Relaxed crystal structures

MgCoO2 (Pna21), relaxed in r2SCAN+U:
{"group": "Pna2_1", "cell": {"a": 5.676, "b": 6.559, "c": 5.117}, "sites": [["Co", "4a", 0.0826, 0.6259, 0], ["Mg", "4a", 0.0856, 0.1255, 0.0002], ["O", "4a", 0.082, 0.1215, 0.3867], ["O", "4a", 0.0833, 0.6274, 0.3922]]}

BeCoO2 (P41212), relaxed in r2SCAN+U:
{"group": "P4_12_12", "cell": {"a": 4.981, "c": 6.023}, "sites": [["Co", "4a", 0.8184, 0.8184, 0], ["Be", "4a", 0.1868, 0.1868, 0], ["O", "8b", 0.3529, 0.2823, 0.7814]]}

BeCoO2 (I-42d), relaxed in r2SCAN:
{"group": "I-42d", "cell": {"a": 4.242, "c": 7.885}, "sites": [["Co", "4a", 0, 0, 0], ["Be", "4b", 0, 0, 0.5], ["O", "8d", 0.3115, 0.25, 0.125]]}

CoMnSiO4 (Cc), relaxed in r2SCAN+U:
{"group": "Cc", "cell": {"a": 6.564, "b": 10.049, "c": 5.958, "beta": 121.97}, "sites": [["Co", "4a", 0.33, 0.1697, 0.41], ["Mn", "4a", 0.9212, 0.084, 0.5728], ["Si", "4a", 0.4989, 0.1223, -0.0061], ["O", "4a", 0.5357, 0.2187, 0.7943], ["O", "4a", 0.734, 0.0313, 0.1825], ["O", "4a", 0.9557, 0.7201, 0.185], ["O", "4a", 0.7715, 0.5232, 0.8149]]}

CoFeSiO4 (Cc), relaxed in r2SCAN+U:
{"group": "Cc", "cell": {"a": 6.505, "b": 9.973, "c": 5.916, "beta": 122.16}, "sites": [["Co", "4a", 0.33, 0.1674, 0.41], ["Fe", "4a", 0.9178, 0.0896, 0.56], ["Si", "4a", 0.5016, 0.1226, -0.0044], ["O", "4a", 0.5349, 0.2212, 0.795], ["O", "4a", 0.7371, 0.0279, 0.1809], ["O", "4a", 0.9721, 0.7211, 0.1991], ["O", "4a", 0.7665, 0.5265, 0.8162]]}
